Relaxed structures: I41/a SrWO4(001) on P63mc ZnO(11-20)

1 cell of SrWO4(001) on 1 of ZnO(11-20), with [010] along [0001]; the film is strained by +3.5% and −3.8% in the plane and −0.4% along its normal. The learned potential PET-MAD placed the film on the substrate, for up to three pairs of terminations. DFT then relaxed up to 6 Å on each side of the interface, with the rest of the substrate held and the rest of the film rigid, and the same atoms of each slab alone.

The interface (56 O, 7 Sr, 7 W and 28 Zn atoms), relaxed in r2SCAN+rVV10:
98
Lattice="5.2019 0 0 0 5.5981 0 0 0 56" pbc="T T F"
O 3.242 0.98 7.02
O 0.642 4.628 7.022
Zn 5.065 0.711 7.266
Zn 2.465 4.895 7.268
O 0.631 1.843 8.642
Zn 2.601 1.911 8.591
Zn 0 3.692 8.589
O 3.232 3.761 8.64
O 3.218 0.95 10.238
O 0.618 4.651 10.239
Zn 5.193 0.916 10.272
Zn 2.592 4.683 10.273
O 0.627 1.866 11.861
Zn 2.603 1.866 11.861
Zn 0.002 3.732 11.861
O 3.228 3.732 11.861
Zn 0.002 0.933 13.477
O 3.228 0.933 13.477
O 0.627 4.665 13.477
Zn 2.603 4.665 13.477
O 0.627 1.866 15.093
Zn 2.603 1.866 15.093
Zn 0.002 3.732 15.093
O 3.228 3.732 15.093
Zn 0.002 0.933 16.709
O 3.228 0.933 16.709
O 0.627 4.665 16.709
Zn 2.603 4.665 16.709
O 0.627 1.866 18.325
Zn 2.603 1.866 18.325
Zn 0.002 3.732 18.325
O 3.228 3.732 18.325
Zn 0.002 0.933 19.941
O 3.228 0.933 19.941
O 0.627 4.665 19.941
Zn 2.603 4.665 19.941
O 0.627 1.866 21.557
Zn 2.603 1.866 21.557
Zn 0.002 3.732 21.557
O 3.228 3.732 21.557
Zn 0.012 0.938 23.189
O 3.24 0.931 23.156
O 0.63 4.668 23.164
Zn 2.603 4.672 23.161
Zn 2.605 1.877 24.746
O 0.63 1.848 24.833
O 3.226 3.733 24.762
Zn 5.195 3.717 24.758
O 3.263 0.926 26.339
O 0.619 4.636 26.372
Zn 2.591 4.675 26.389
Zn 0.032 0.905 26.482
Zn 2.567 1.919 27.824
Zn 5.121 3.612 27.895
O 3.197 3.771 27.968
O 0.662 1.802 28.168
O 0.52 4.85 29.371
O 3.605 1.577 29.475
W 5.044 0.733 30.16
Sr 2.544 3.69 30.401
O 1.098 1.646 31.04
O 4.079 5.527 31.437
O 3.924 2.837 32.311
O 1.228 4.398 32.386
Sr 2.513 0.866 33.238
W 5.119 3.665 33.345
O 0.696 2.347 34.278
O 4.286 4.94 34.295
O 3.324 2.39 35.207
O 1.66 4.908 35.207
Sr 5.093 0.85 36.232
W 2.492 3.649 36.174
O 1.292 2.819 37.201
O 3.697 4.473 37.198
O 1.293 0.019 38.193
O 3.698 1.673 38.194
W 2.493 0.849 39.219
Sr 5.094 3.648 39.161
O 1.66 2.109 40.185
O 3.326 5.19 40.188
O 4.26 2.109 41.105
O 0.723 5.19 41.105
W 5.093 0.85 42.072
Sr 2.492 3.648 42.13
O 3.893 0.02 43.099
O 1.096 1.674 43.096
O 3.864 2.855 44.13
O 1.122 4.437 44.129
Sr 2.493 0.849 45.078
W 5.094 3.648 45.145
O 0.719 2.361 46.08
O 4.262 4.932 46.081
O 3.369 2.337 47.047
O 1.611 4.952 47.037
W 2.488 3.646 47.943
Sr 5.093 0.847 48.023
O 1.335 2.775 48.954
O 3.631 4.526 48.956

The strained slab of I41/a SrWO4(001) alone (28 O, 7 Sr and 7 W atoms), relaxed in r2SCAN+rVV10:
42
Lattice="5.2019 0 0 0 5.5981 0 0 0 33.6" pbc="T T F"
O 4.263 2.037 7.003
O 0.713 5.236 7.003
W 5.089 0.837 8
Sr 2.488 3.636 7.984
O 1.163 1.703 8.938
O 3.814 5.569 8.939
O 3.863 2.83 9.954
O 1.115 4.443 9.954
Sr 2.489 0.837 10.91
W 5.09 3.636 10.969
O 0.695 2.353 11.923
O 4.284 4.92 11.922
O 3.322 2.377 12.86
O 1.657 4.895 12.86
W 2.49 3.636 13.827
Sr 5.091 0.836 13.885
O 1.289 2.806 14.854
O 3.695 4.46 14.851
O 1.291 0.006 15.846
O 3.695 1.66 15.848
Sr 5.091 3.635 16.814
W 2.49 0.836 16.873
O 1.657 2.096 17.839
O 3.323 5.177 17.841
O 4.258 2.096 18.758
O 0.721 5.177 18.758
W 5.091 0.837 19.726
Sr 2.49 3.635 19.784
O 1.094 1.661 20.749
O 3.89 0.007 20.752
O 3.862 2.842 21.783
O 1.12 4.424 21.782
Sr 2.49 0.836 22.731
W 5.091 3.635 22.798
O 0.717 2.348 23.733
O 4.259 4.919 23.734
O 3.366 2.325 24.7
O 1.608 4.939 24.69
W 2.485 3.633 25.596
Sr 5.09 0.834 25.676
O 1.333 2.762 26.607
O 3.629 4.513 26.609
